Relaxed structures from a DFT study of an adlayer of atomic O on Pt(111)

They can include metastable forms and reference structures, such as a clean host or a free molecule. Learned potentials proposed many of the starting structures, and made any amorphous part.

A slab (O9Pt76), relaxed in rev-vdW-DF2 with the first 38 atoms held:
85
Lattice="12.1874 0 0 -6.0937 10.5546 0 0 0 22.5" pbc="T T F"
Pt 0 0 6
Pt 4.811 0.555 6
Pt 9.622 1.111 6
Pt 2.245 1.667 6
Pt 7.056 2.222 6
Pt -0.321 2.777 6
Pt 4.49 3.333 6
Pt 9.301 3.889 6
Pt 1.924 4.444 6
Pt 6.735 5 6
Pt -0.641 5.555 6
Pt 4.169 6.111 6
Pt -3.207 6.666 6
Pt 1.604 7.222 6
Pt 6.414 7.777 6
Pt -0.962 8.333 6
Pt 3.849 8.888 6
Pt -3.528 9.444 6
Pt 1.283 9.999 6
Pt 3.207 0.37 8.283
Pt 8.018 0.926 8.283
Pt 0.641 1.481 8.283
Pt 5.452 2.037 8.283
Pt 10.263 2.592 8.283
Pt 2.886 3.148 8.283
Pt 7.697 3.703 8.283
Pt 0.321 4.259 8.283
Pt 5.132 4.814 8.283
Pt -2.245 5.37 8.283
Pt 2.566 5.925 8.283
Pt 7.377 6.481 8.283
Pt 0 7.036 8.283
Pt 4.811 7.592 8.283
Pt -2.566 8.147 8.283
Pt 2.245 8.703 8.283
Pt -5.132 9.258 8.283
Pt -0.321 9.814 8.283
Pt 4.49 10.369 8.283
Pt 1.575 0.16 10.528
Pt 3.875 1.829 10.528
Pt 1.289 2.993 10.527
Pt 6.114 3.512 10.511
Pt 8.352 5.168 10.522
Pt -4.156 7.926 10.539
Pt 0.663 8.514 10.548
Pt 6.434 0.735 10.611
Pt 11.252 1.289 10.585
Pt 8.67 2.406 10.616
Pt -1.297 4.073 10.556
Pt 3.535 4.613 10.585
Pt 0.978 5.743 10.61
Pt 5.785 6.295 10.614
Pt -1.57 6.85 10.565
Pt 3.225 7.409 10.551
Pt 5.438 9.074 10.574
Pt -1.934 9.642 10.575
Pt 2.884 10.18 10.551
Pt 2.246 1.651 12.718
Pt 9.578 1.153 12.828
Pt -0.349 2.686 12.816
Pt 4.502 3.41 12.789
Pt -3.283 6.709 12.814
Pt 1.538 7.204 12.847
Pt -0.997 8.238 12.806
Pt -3.459 9.412 12.816
Pt 4.634 0.543 12.932
Pt 7.068 2.156 12.902
Pt 9.39 3.843 12.911
Pt 6.725 5.057 12.864
Pt -0.569 5.617 12.882
Pt 4.279 6.123 12.867
Pt 6.413 7.725 12.879
Pt 3.948 8.802 12.861
Pt 1.321 10.083 12.868
Pt 0.12 0.102 12.982
Pt 2.041 4.27 12.956
O 5.366 2.087 14.037
O 7.679 3.744 14.039
O 0.32 4.142 14.03
O -2.262 5.455 14.028
O 2.651 5.903 14.018
O 2.263 8.698 14.025
O -0.38 9.731 14.008
O 4.48 10.425 14.022
O -5.042 9.186 14.064

A slab (O9Pt76), relaxed in rev-vdW-DF2 with the first 38 atoms held:
85
Lattice="12.1874 0 0 -6.0937 10.5546 0 0 0 22.5" pbc="T T F"
Pt 0 0 6
Pt 4.811 0.555 6
Pt 9.622 1.111 6
Pt 2.245 1.667 6
Pt 7.056 2.222 6
Pt -0.321 2.777 6
Pt 4.49 3.333 6
Pt 9.301 3.889 6
Pt 1.924 4.444 6
Pt 6.735 5 6
Pt -0.641 5.555 6
Pt 4.169 6.111 6
Pt -3.207 6.666 6
Pt 1.604 7.222 6
Pt 6.414 7.777 6
Pt -0.962 8.333 6
Pt 3.849 8.888 6
Pt -3.528 9.444 6
Pt 1.283 9.999 6
Pt 3.207 0.37 8.283
Pt 8.018 0.926 8.283
Pt 0.641 1.481 8.283
Pt 5.452 2.037 8.283
Pt 10.263 2.592 8.283
Pt 2.886 3.148 8.283
Pt 7.697 3.703 8.283
Pt 0.321 4.259 8.283
Pt 5.132 4.814 8.283
Pt -2.245 5.37 8.283
Pt 2.566 5.925 8.283
Pt 7.377 6.481 8.283
Pt 0 7.036 8.283
Pt 4.811 7.592 8.283
Pt -2.566 8.147 8.283
Pt 2.245 8.703 8.283
Pt -5.132 9.258 8.283
Pt -0.321 9.814 8.283
Pt 4.49 10.369 8.283
Pt 6.442 0.736 10.511
Pt 3.827 1.861 10.532
Pt 6.11 3.493 10.534
Pt 0.93 5.742 10.539
Pt -1.62 6.869 10.514
Pt 3.201 7.383 10.515
Pt 1.612 0.176 10.551
Pt 11.22 1.282 10.597
Pt 8.654 2.409 10.611
Pt 1.271 2.984 10.57
Pt -1.294 4.046 10.557
Pt 3.561 4.633 10.578
Pt 8.362 5.191 10.575
Pt 5.755 6.315 10.574
Pt -4.176 7.946 10.611
Pt 0.647 8.509 10.612
Pt 5.473 9.08 10.554
Pt -1.917 9.655 10.578
Pt 2.906 10.158 10.575
Pt 4.853 0.515 12.797
Pt 2.366 1.693 12.825
Pt 4.431 3.385 12.846
Pt 1.889 4.383 12.814
Pt 6.689 4.979 12.769
Pt -0.579 5.601 12.798
Pt 3.774 8.867 12.802
Pt 6.013 10.541 12.823
Pt 9.663 0.961 12.888
Pt 7.061 2.307 12.899
Pt -0.284 2.924 12.875
Pt 9.182 3.89 12.898
Pt -3.292 6.667 12.897
Pt 1.58 7.255 12.884
Pt 6.456 7.678 12.897
Pt -0.868 8.298 12.862
Pt -3.44 9.605 12.887
Pt 1.21 9.906 12.879
Pt 4.201 6.011 12.955
O 7.969 0.837 14.034
O 0.724 1.519 13.976
O 5.372 2.038 14.038
O 10.245 2.563 13.995
O -2.177 5.389 14.028
O -2.494 8.182 14.023
O -5.109 9.263 13.996
O 2.479 5.873 14.052
O 4.753 7.623 14.054

A slab (O12Pt76), relaxed in rev-vdW-DF2 with the first 38 atoms held:
88
Lattice="12.1874 0 0 -6.0937 10.5546 0 0 0 22.5" pbc="T T F"
Pt 0 0 6
Pt 4.811 0.555 6
Pt 9.622 1.111 6
Pt 2.245 1.667 6
Pt 7.056 2.222 6
Pt -0.321 2.777 6
Pt 4.49 3.333 6
Pt 9.301 3.889 6
Pt 1.924 4.444 6
Pt 6.735 5 6
Pt -0.641 5.555 6
Pt 4.169 6.111 6
Pt -3.207 6.666 6
Pt 1.604 7.222 6
Pt 6.414 7.777 6
Pt -0.962 8.333 6
Pt 3.849 8.888 6
Pt -3.528 9.444 6
Pt 1.283 9.999 6
Pt 3.207 0.37 8.283
Pt 8.018 0.926 8.283
Pt 0.641 1.481 8.283
Pt 5.452 2.037 8.283
Pt 10.263 2.592 8.283
Pt 2.886 3.148 8.283
Pt 7.697 3.703 8.283
Pt 0.321 4.259 8.283
Pt 5.132 4.814 8.283
Pt -2.245 5.37 8.283
Pt 2.566 5.925 8.283
Pt 7.377 6.481 8.283
Pt 0 7.036 8.283
Pt 4.811 7.592 8.283
Pt -2.566 8.147 8.283
Pt 2.245 8.703 8.283
Pt -5.132 9.258 8.283
Pt -0.321 9.814 8.283
Pt 4.49 10.369 8.283
Pt 3.854 1.869 10.536
Pt 8.66 2.406 10.501
Pt -1.588 6.837 10.535
Pt 5.437 9.065 10.533
Pt 1.635 0.181 10.57
Pt 6.418 0.738 10.592
Pt 11.229 1.296 10.59
Pt 1.273 2.937 10.571
Pt 6.099 3.508 10.582
Pt -1.292 4.076 10.581
Pt 3.532 4.632 10.559
Pt 8.34 5.183 10.592
Pt 0.97 5.736 10.56
Pt 5.804 6.3 10.573
Pt 3.205 7.405 10.559
Pt -4.176 7.988 10.569
Pt 0.628 8.54 10.57
Pt -1.941 9.604 10.57
Pt 2.897 10.193 10.584
Pt 12.128 0.053 12.801
Pt 4.892 0.578 12.803
Pt 7.004 2.236 12.849
Pt 4.555 3.222 12.843
Pt 1.962 4.529 12.805
Pt -0.767 5.549 12.841
Pt 4.078 6.095 12.8
Pt -3.223 6.583 12.802
Pt 1.663 7.146 12.798
Pt 3.913 8.999 12.848
Pt 9.635 1.055 12.851
Pt 2.17 1.624 12.873
Pt -0.23 2.694 12.878
Pt 9.343 3.923 12.857
Pt 6.764 5.117 12.886
Pt 6.488 7.731 12.869
Pt -0.959 8.415 12.873
Pt -3.527 9.441 12.917
Pt 1.166 9.957 12.885
O 3.334 0.403 14.043
O 7.987 0.899 14.035
O 10.301 2.572 14.037
O 2.872 3.146 13.995
O 7.692 3.735 14.038
O 0.331 4.273 14.002
O 5.111 4.809 14.001
O 0.009 7.043 13.992
O 4.816 7.575 13.992
O -2.597 8.016 14.044
O 2.257 8.679 14.002
O -5.225 9.345 14.043

A slab (O12Pt76), relaxed in rev-vdW-DF2 with the first 38 atoms held:
88
Lattice="12.1874 0 0 -6.0937 10.5546 0 0 0 22.5" pbc="T T F"
Pt 0 0 6
Pt 4.811 0.555 6
Pt 9.622 1.111 6
Pt 2.245 1.667 6
Pt 7.056 2.222 6
Pt -0.321 2.777 6
Pt 4.49 3.333 6
Pt 9.301 3.889 6
Pt 1.924 4.444 6
Pt 6.735 5 6
Pt -0.641 5.555 6
Pt 4.169 6.111 6
Pt -3.207 6.666 6
Pt 1.604 7.222 6
Pt 6.414 7.777 6
Pt -0.962 8.333 6
Pt 3.849 8.888 6
Pt -3.528 9.444 6
Pt 1.283 9.999 6
Pt 3.207 0.37 8.283
Pt 8.018 0.926 8.283
Pt 0.641 1.481 8.283
Pt 5.452 2.037 8.283
Pt 10.263 2.592 8.283
Pt 2.886 3.148 8.283
Pt 7.697 3.703 8.283
Pt 0.321 4.259 8.283
Pt 5.132 4.814 8.283
Pt -2.245 5.37 8.283
Pt 2.566 5.925 8.283
Pt 7.377 6.481 8.283
Pt 0 7.036 8.283
Pt 4.811 7.592 8.283
Pt -2.566 8.147 8.283
Pt 2.245 8.703 8.283
Pt -5.132 9.258 8.283
Pt -0.321 9.814 8.283
Pt 4.49 10.369 8.283
Pt 1.622 0.176 10.538
Pt 6.087 3.499 10.53
Pt 5.754 6.301 10.482
Pt 5.441 9.103 10.544
Pt 6.418 0.722 10.562
Pt 11.214 1.339 10.559
Pt 3.837 1.873 10.569
Pt 8.641 2.428 10.576
Pt 1.272 2.953 10.569
Pt -1.269 4.086 10.597
Pt 3.532 4.634 10.603
Pt 8.331 5.197 10.593
Pt 0.948 5.751 10.576
Pt -1.615 6.828 10.555
Pt 3.196 7.389 10.582
Pt -4.172 7.958 10.599
Pt 0.632 8.51 10.569
Pt -1.92 9.622 10.565
Pt 2.901 10.183 10.573
Pt 4.865 0.48 12.812
Pt 9.688 1.014 12.835
Pt 7.065 2.336 12.837
Pt 2.045 4.471 12.838
Pt 6.749 5.038 12.78
Pt -0.66 5.569 12.847
Pt 6.463 7.756 12.792
Pt -0.978 8.411 12.813
Pt 1.177 9.956 12.818
Pt 6.08 10.468 12.788
Pt 2.275 1.776 12.863
Pt -0.312 2.779 12.857
Pt 4.42 3.325 12.884
Pt 9.162 3.872 12.861
Pt 4.129 6.133 12.896
Pt -3.339 6.669 12.938
Pt 1.682 7.13 12.877
Pt 3.921 8.976 12.861
Pt -3.677 9.467 12.866
O 3.204 0.393 13.998
O 8.008 0.905 13.963
O 0.62 1.369 14.008
O 5.447 2.018 14.026
O 10.203 2.579 14.008
O 0.474 4.271 14.028
O 5.2 4.83 14.043
O 0.001 7.09 14.015
O 4.9 7.623 14.047
O -2.624 8.188 14.041
O 2.271 8.696 14.009
O -2.326 5.352 14.051

A slab (O12Pt76), relaxed in rev-vdW-DF2 with the first 38 atoms held:
88
Lattice="12.1874 0 0 -6.0937 10.5546 0 0 0 22.5" pbc="T T F"
Pt 0 0 6
Pt 4.811 0.555 6
Pt 9.622 1.111 6
Pt 2.245 1.667 6
Pt 7.056 2.222 6
Pt -0.321 2.777 6
Pt 4.49 3.333 6
Pt 9.301 3.889 6
Pt 1.924 4.444 6
Pt 6.735 5 6
Pt -0.641 5.555 6
Pt 4.169 6.111 6
Pt -3.207 6.666 6
Pt 1.604 7.222 6
Pt 6.414 7.777 6
Pt -0.962 8.333 6
Pt 3.849 8.888 6
Pt -3.528 9.444 6
Pt 1.283 9.999 6
Pt 3.207 0.37 8.283
Pt 8.018 0.926 8.283
Pt 0.641 1.481 8.283
Pt 5.452 2.037 8.283
Pt 10.263 2.592 8.283
Pt 2.886 3.148 8.283
Pt 7.697 3.703 8.283
Pt 0.321 4.259 8.283
Pt 5.132 4.814 8.283
Pt -2.245 5.37 8.283
Pt 2.566 5.925 8.283
Pt 7.377 6.481 8.283
Pt 0 7.036 8.283
Pt 4.811 7.592 8.283
Pt -2.566 8.147 8.283
Pt 2.245 8.703 8.283
Pt -5.132 9.258 8.283
Pt -0.321 9.814 8.283
Pt 4.49 10.369 8.283
Pt 1.614 0.173 10.516
Pt 6.085 3.489 10.527
Pt 8.32 5.164 10.549
Pt 5.769 6.316 10.525
Pt -1.6 6.823 10.514
Pt 0.662 8.519 10.528
Pt 6.418 0.717 10.569
Pt 11.241 1.31 10.613
Pt 3.841 1.859 10.574
Pt 8.664 2.417 10.584
Pt 1.282 2.939 10.566
Pt -1.265 4.074 10.602
Pt 3.531 4.618 10.597
Pt 0.94 5.742 10.579
Pt 3.192 7.377 10.574
Pt -4.162 7.963 10.601
Pt 5.455 9.083 10.562
Pt -1.932 9.622 10.589
Pt 2.916 10.19 10.566
Pt 4.899 0.477 12.846
Pt 7.09 2.332 12.835
Pt 2.023 4.442 12.824
Pt 6.767 5.006 12.771
Pt -3.245 6.74 12.796
Pt -1.019 8.376 12.783
Pt 3.903 8.96 12.825
Pt 1.177 9.932 12.809
Pt 6.062 10.494 12.829
Pt 9.681 1.013 12.857
Pt 2.296 1.716 12.852
Pt -0.305 2.805 12.858
Pt 4.415 3.303 12.889
Pt 9.161 3.916 12.871
Pt -0.686 5.582 12.891
Pt 4.079 6.093 12.863
Pt 1.634 7.122 12.87
Pt 6.464 7.631 12.868
Pt -3.472 9.376 12.916
O 3.26 0.367 14.042
O 8.006 0.891 13.971
O 0.653 1.443 14.016
O 5.477 2.019 14.025
O 10.204 2.602 14.005
O 0.459 4.282 14.037
O 5.19 4.818 14.018
O -0.066 7.142 14.034
O 4.804 7.57 14.022
O 2.26 8.675 14
O -5.126 9.183 14.041
O -2.389 5.45 14.063

A slab (O12Pt76), relaxed in rev-vdW-DF2 with the first 38 atoms held:
88
Lattice="12.1874 0 0 -6.0937 10.5546 0 0 0 22.5" pbc="T T F"
Pt 0 0 6
Pt 4.811 0.555 6
Pt 9.622 1.111 6
Pt 2.245 1.667 6
Pt 7.056 2.222 6
Pt -0.321 2.777 6
Pt 4.49 3.333 6
Pt 9.301 3.889 6
Pt 1.924 4.444 6
Pt 6.735 5 6
Pt -0.641 5.555 6
Pt 4.169 6.111 6
Pt -3.207 6.666 6
Pt 1.604 7.222 6
Pt 6.414 7.777 6
Pt -0.962 8.333 6
Pt 3.849 8.888 6
Pt -3.528 9.444 6
Pt 1.283 9.999 6
Pt 3.207 0.37 8.283
Pt 8.018 0.926 8.283
Pt 0.641 1.481 8.283
Pt 5.452 2.037 8.283
Pt 10.263 2.592 8.283
Pt 2.886 3.148 8.283
Pt 7.697 3.703 8.283
Pt 0.321 4.259 8.283
Pt 5.132 4.814 8.283
Pt -2.245 5.37 8.283
Pt 2.566 5.925 8.283
Pt 7.377 6.481 8.283
Pt 0 7.036 8.283
Pt 4.811 7.592 8.283
Pt -2.566 8.147 8.283
Pt 2.245 8.703 8.283
Pt -5.132 9.258 8.283
Pt -0.321 9.814 8.283
Pt 4.49 10.369 8.283
Pt 1.621 0.179 10.535
Pt 6.421 0.727 10.516
Pt 6.09 3.492 10.542
Pt -1.294 4.051 10.547
Pt 0.946 5.724 10.53
Pt 3.218 7.382 10.517
Pt 5.468 9.097 10.529
Pt 11.231 1.301 10.61
Pt 3.863 1.859 10.6
Pt 8.642 2.409 10.581
Pt 1.283 2.973 10.562
Pt 3.537 4.623 10.63
Pt 8.335 5.175 10.59
Pt 5.757 6.305 10.557
Pt -1.596 6.845 10.574
Pt -4.177 7.938 10.575
Pt 0.652 8.519 10.589
Pt -1.923 9.637 10.568
Pt 2.877 10.179 10.591
Pt 4.774 0.518 12.848
Pt 2.339 1.666 12.815
Pt 7.058 2.278 12.838
Pt -0.308 2.805 12.828
Pt 6.791 4.979 12.799
Pt -0.609 5.629 12.814
Pt 1.572 7.269 12.781
Pt 3.793 8.934 12.783
Pt -3.485 9.572 12.836
Pt 6.014 10.512 12.836
Pt 9.67 1.009 12.87
Pt 4.405 3.33 12.938
Pt 9.195 3.86 12.875
Pt 1.973 4.377 12.871
Pt 4.177 6.156 12.875
Pt -3.346 6.663 12.864
Pt 6.443 7.7 12.853
Pt -0.919 8.22 12.85
Pt 1.324 9.913 12.923
O 8.031 0.909 14.041
O 0.742 1.449 13.995
O 10.236 2.557 14.01
O 0.336 4.293 14.035
O 5.232 4.812 14.042
O -2.274 5.387 14.011
O 2.498 5.983 14.017
O 4.755 7.708 14.037
O -2.587 8.148 13.993
O -5.12 9.24 14.003
O -0.332 9.746 14.046
O 5.428 2.022 14.058

A slab (O15Pt76), relaxed in rev-vdW-DF2 with the first 38 atoms held:
91
Lattice="12.1874 0 0 -6.0937 10.5546 0 0 0 22.5" pbc="T T F"
Pt 0 0 6
Pt 4.811 0.555 6
Pt 9.622 1.111 6
Pt 2.245 1.667 6
Pt 7.056 2.222 6
Pt -0.321 2.777 6
Pt 4.49 3.333 6
Pt 9.301 3.889 6
Pt 1.924 4.444 6
Pt 6.735 5 6
Pt -0.641 5.555 6
Pt 4.169 6.111 6
Pt -3.207 6.666 6
Pt 1.604 7.222 6
Pt 6.414 7.777 6
Pt -0.962 8.333 6
Pt 3.849 8.888 6
Pt -3.528 9.444 6
Pt 1.283 9.999 6
Pt 3.207 0.37 8.283
Pt 8.018 0.926 8.283
Pt 0.641 1.481 8.283
Pt 5.452 2.037 8.283
Pt 10.263 2.592 8.283
Pt 2.886 3.148 8.283
Pt 7.697 3.703 8.283
Pt 0.321 4.259 8.283
Pt 5.132 4.814 8.283
Pt -2.245 5.37 8.283
Pt 2.566 5.925 8.283
Pt 7.377 6.481 8.283
Pt 0 7.036 8.283
Pt 4.811 7.592 8.283
Pt -2.566 8.147 8.283
Pt 2.245 8.703 8.283
Pt -5.132 9.258 8.283
Pt -0.321 9.814 8.283
Pt 4.49 10.369 8.283
Pt 3.869 1.867 10.533
Pt 8.645 2.406 10.546
Pt 1.271 2.962 10.545
Pt -4.155 7.986 10.505
Pt 1.613 0.205 10.602
Pt 6.421 0.755 10.629
Pt 11.234 1.294 10.571
Pt 6.097 3.567 10.607
Pt -1.32 4.088 10.553
Pt 3.548 4.622 10.572
Pt 8.286 5.184 10.588
Pt 0.967 5.746 10.571
Pt 5.813 6.274 10.567
Pt -1.63 6.845 10.593
Pt 3.214 7.408 10.562
Pt 0.631 8.526 10.552
Pt 5.463 9.047 10.577
Pt -1.928 9.639 10.603
Pt 2.901 10.187 10.565
Pt 6.365 7.671 12.748
Pt 4.766 0.597 12.768
Pt 9.648 1.139 12.776
Pt 2.181 1.757 12.832
Pt 7.064 2.333 12.767
Pt -0.255 2.737 12.826
Pt 9.248 4.01 12.789
Pt 1.972 4.566 12.803
Pt -0.788 5.514 12.85
Pt 4.196 6.128 12.785
Pt -3.293 6.536 12.793
Pt 1.698 7.129 12.834
Pt -0.944 8.288 12.787
Pt 3.972 8.794 12.844
Pt -3.559 9.387 12.809
Pt 1.339 9.948 12.79
Pt 0.079 0.11 12.891
Pt 4.566 3.464 12.876
O 8.039 0.953 13.942
O 3.143 0.417 13.993
O 5.463 2.071 13.996
O 10.26 2.675 13.976
O 2.906 3.271 14.033
O 0.327 4.276 13.989
O 0.04 6.971 13.986
O -2.582 8.038 13.97
O 2.35 8.618 14.035
O -5.178 9.21 13.987
O -0.318 9.802 13.959
O 4.548 10.365 14.001
O 7.676 3.769 14.123
O 7.39 6.569 14.204
Pt 6.19 5.002 14.316
O 4.604 5.997 14.698

A slab (O15Pt76), relaxed in rev-vdW-DF2 with the first 38 atoms held:
91
Lattice="12.1874 0 0 -6.0937 10.5546 0 0 0 22.5" pbc="T T F"
Pt 0 0 6
Pt 4.811 0.555 6
Pt 9.622 1.111 6
Pt 2.245 1.667 6
Pt 7.056 2.222 6
Pt -0.321 2.777 6
Pt 4.49 3.333 6
Pt 9.301 3.889 6
Pt 1.924 4.444 6
Pt 6.735 5 6
Pt -0.641 5.555 6
Pt 4.169 6.111 6
Pt -3.207 6.666 6
Pt 1.604 7.222 6
Pt 6.414 7.777 6
Pt -0.962 8.333 6
Pt 3.849 8.888 6
Pt -3.528 9.444 6
Pt 1.283 9.999 6
Pt 3.207 0.37 8.283
Pt 8.018 0.926 8.283
Pt 0.641 1.481 8.283
Pt 5.452 2.037 8.283
Pt 10.263 2.592 8.283
Pt 2.886 3.148 8.283
Pt 7.697 3.703 8.283
Pt 0.321 4.259 8.283
Pt 5.132 4.814 8.283
Pt -2.245 5.37 8.283
Pt 2.566 5.925 8.283
Pt 7.377 6.481 8.283
Pt 0 7.036 8.283
Pt 4.811 7.592 8.283
Pt -2.566 8.147 8.283
Pt 2.245 8.703 8.283
Pt -5.132 9.258 8.283
Pt -0.321 9.814 8.283
Pt 4.49 10.369 8.283
Pt 8.684 2.403 10.516
Pt 1.273 2.951 10.537
Pt -4.157 7.979 10.514
Pt 1.622 0.181 10.587
Pt 6.44 0.765 10.608
Pt 11.239 1.282 10.577
Pt 3.885 1.869 10.551
Pt 6.115 3.561 10.611
Pt -1.312 4.097 10.563
Pt 3.546 4.613 10.584
Pt 8.292 5.183 10.598
Pt 0.971 5.76 10.56
Pt 5.809 6.253 10.579
Pt -1.621 6.852 10.599
Pt 3.228 7.391 10.571
Pt 0.639 8.536 10.564
Pt 5.459 9.028 10.572
Pt -1.918 9.631 10.567
Pt 2.902 10.18 10.574
Pt 4.851 0.698 12.82
Pt 9.62 1.144 12.791
Pt 2.175 1.707 12.798
Pt 7.023 2.35 12.773
Pt -0.245 2.731 12.822
Pt 9.249 3.998 12.795
Pt 1.974 4.567 12.765
Pt 4.262 6.028 12.826
Pt -3.287 6.538 12.795
Pt 1.725 7.128 12.839
Pt 6.369 7.653 12.759
Pt -0.942 8.332 12.794
Pt 3.971 8.763 12.842
Pt -3.511 9.401 12.808
Pt 1.333 9.968 12.811
Pt 0.063 0.086 12.859
Pt 4.629 3.339 12.919
Pt -0.781 5.527 12.853
O 3.222 0.445 13.985
O 7.993 0.985 13.958
O 10.282 2.661 13.971
O 2.857 3.217 13.951
O 0.335 4.276 13.983
O 0.055 6.988 13.972
O -2.569 8.045 13.971
O 2.35 8.623 14.034
O -5.16 9.22 13.965
O -0.321 9.872 13.984
O 4.545 10.335 13.993
O 7.784 3.697 14.187
O 7.383 6.551 14.19
Pt 6.304 4.957 14.53
O 4.746 6.078 14.726
O 5.265 3.391 14.809

A slab (O15Pt76), relaxed in rev-vdW-DF2 with the first 38 atoms held:
91
Lattice="12.1874 0 0 -6.0937 10.5546 0 0 0 22.5" pbc="T T F"
Pt 0 0 6
Pt 4.811 0.555 6
Pt 9.622 1.111 6
Pt 2.245 1.667 6
Pt 7.056 2.222 6
Pt -0.321 2.777 6
Pt 4.49 3.333 6
Pt 9.301 3.889 6
Pt 1.924 4.444 6
Pt 6.735 5 6
Pt -0.641 5.555 6
Pt 4.169 6.111 6
Pt -3.207 6.666 6
Pt 1.604 7.222 6
Pt 6.414 7.777 6
Pt -0.962 8.333 6
Pt 3.849 8.888 6
Pt -3.528 9.444 6
Pt 1.283 9.999 6
Pt 3.207 0.37 8.283
Pt 8.018 0.926 8.283
Pt 0.641 1.481 8.283
Pt 5.452 2.037 8.283
Pt 10.263 2.592 8.283
Pt 2.886 3.148 8.283
Pt 7.697 3.703 8.283
Pt 0.321 4.259 8.283
Pt 5.132 4.814 8.283
Pt -2.245 5.37 8.283
Pt 2.566 5.925 8.283
Pt 7.377 6.481 8.283
Pt 0 7.036 8.283
Pt 4.811 7.592 8.283
Pt -2.566 8.147 8.283
Pt 2.245 8.703 8.283
Pt -5.132 9.258 8.283
Pt -0.321 9.814 8.283
Pt 4.49 10.369 8.283
Pt 3.877 1.855 10.536
Pt -4.146 7.974 10.538
Pt 0.634 8.504 10.52
Pt 2.891 10.19 10.547
Pt 1.612 0.202 10.585
Pt 6.434 0.752 10.593
Pt 11.244 1.3 10.553
Pt 8.659 2.425 10.562
Pt 1.282 2.964 10.555
Pt 6.1 3.564 10.576
Pt -1.31 4.091 10.561
Pt 3.55 4.611 10.579
Pt 8.286 5.182 10.594
Pt 0.983 5.736 10.594
Pt 5.817 6.274 10.57
Pt -1.621 6.843 10.64
Pt 3.22 7.397 10.559
Pt 5.466 9.049 10.564
Pt -1.918 9.638 10.602
Pt 4.797 0.586 12.779
Pt 9.527 1.078 12.814
Pt 2.187 1.762 12.831
Pt 7.127 2.221 12.795
Pt -0.271 2.708 12.815
Pt 4.636 3.424 12.845
Pt 9.221 3.916 12.781
Pt 2.025 4.556 12.849
Pt -0.608 5.518 12.785
Pt 4.214 6.106 12.787
Pt -3.334 6.62 12.785
Pt 6.334 7.692 12.75
Pt -0.887 8.335 12.785
Pt 3.966 8.806 12.813
Pt -3.57 9.444 12.795
Pt 1.375 10.044 12.813
Pt 0.047 0.127 12.867
Pt 1.746 7.176 12.864
O -2.576 8.134 13.945
O 3.15 0.424 13.985
O 5.531 2.034 14.008
O 10.232 2.569 13.97
O 2.965 3.252 14.027
O 0.382 4.227 14.007
O -2.257 5.37 13.952
O 0.1 7.009 13.986
O 2.351 8.708 14.028
O -5.199 9.231 13.975
O -0.249 9.841 13.999
O 4.508 10.376 13.989
O 7.652 3.681 14.142
O 7.325 6.6 14.21
Pt 6.206 4.958 14.317
O 4.63 5.973 14.694

A slab (O15Pt76), relaxed in rev-vdW-DF2 with the first 38 atoms held:
91
Lattice="12.1874 0 0 -6.0937 10.5546 0 0 0 22.5" pbc="T T F"
Pt 0 0 6
Pt 4.811 0.555 6
Pt 9.622 1.111 6
Pt 2.245 1.667 6
Pt 7.056 2.222 6
Pt -0.321 2.777 6
Pt 4.49 3.333 6
Pt 9.301 3.889 6
Pt 1.924 4.444 6
Pt 6.735 5 6
Pt -0.641 5.555 6
Pt 4.169 6.111 6
Pt -3.207 6.666 6
Pt 1.604 7.222 6
Pt 6.414 7.777 6
Pt -0.962 8.333 6
Pt 3.849 8.888 6
Pt -3.528 9.444 6
Pt 1.283 9.999 6
Pt 3.207 0.37 8.283
Pt 8.018 0.926 8.283
Pt 0.641 1.481 8.283
Pt 5.452 2.037 8.283
Pt 10.263 2.592 8.283
Pt 2.886 3.148 8.283
Pt 7.697 3.703 8.283
Pt 0.321 4.259 8.283
Pt 5.132 4.814 8.283
Pt -2.245 5.37 8.283
Pt 2.566 5.925 8.283
Pt 7.377 6.481 8.283
Pt 0 7.036 8.283
Pt 4.811 7.592 8.283
Pt -2.566 8.147 8.283
Pt 2.245 8.703 8.283
Pt -5.132 9.258 8.283
Pt -0.321 9.814 8.283
Pt 4.49 10.369 8.283
Pt 8.697 2.426 10.528
Pt 1.277 2.957 10.543
Pt -4.146 7.963 10.546
Pt 0.639 8.524 10.535
Pt 1.627 0.174 10.572
Pt 6.449 0.764 10.578
Pt 11.259 1.287 10.55
Pt 3.889 1.861 10.556
Pt 6.105 3.567 10.578
Pt -1.307 4.105 10.579
Pt 3.538 4.612 10.586
Pt 8.294 5.183 10.613
Pt 0.972 5.758 10.58
Pt 5.811 6.255 10.582
Pt -1.61 6.861 10.646
Pt 3.229 7.386 10.566
Pt 5.465 9.028 10.559
Pt -1.909 9.633 10.572
Pt 2.893 10.186 10.559
Pt 7.068 2.235 12.747
Pt 0.047 0.099 12.837
Pt 4.878 0.692 12.831
Pt 9.529 1.087 12.802
Pt 2.177 1.717 12.791
Pt -0.262 2.699 12.818
Pt 9.224 3.89 12.795
Pt 2.011 4.566 12.797
Pt -0.609 5.543 12.793
Pt 4.269 6.013 12.826
Pt -3.326 6.625 12.793
Pt 6.336 7.669 12.763
Pt -0.884 8.401 12.809
Pt 3.966 8.777 12.811
Pt -3.522 9.45 12.803
Pt 1.375 10.077 12.843
Pt 4.681 3.313 12.897
Pt 1.765 7.179 12.868
O 2.903 3.213 13.936
O 3.224 0.454 13.974
O 10.254 2.552 13.979
O 0.385 4.235 13.996
O -2.254 5.367 13.95
O 0.111 7.033 13.978
O -2.562 8.138 13.96
O 2.35 8.718 14.023
O -5.184 9.229 13.962
O -0.248 9.938 14.042
O 4.508 10.357 13.969
O 7.735 3.554 14.165
O 7.323 6.551 14.194
Pt 6.312 4.905 14.514
O 4.748 6.025 14.723
O 5.279 3.333 14.799
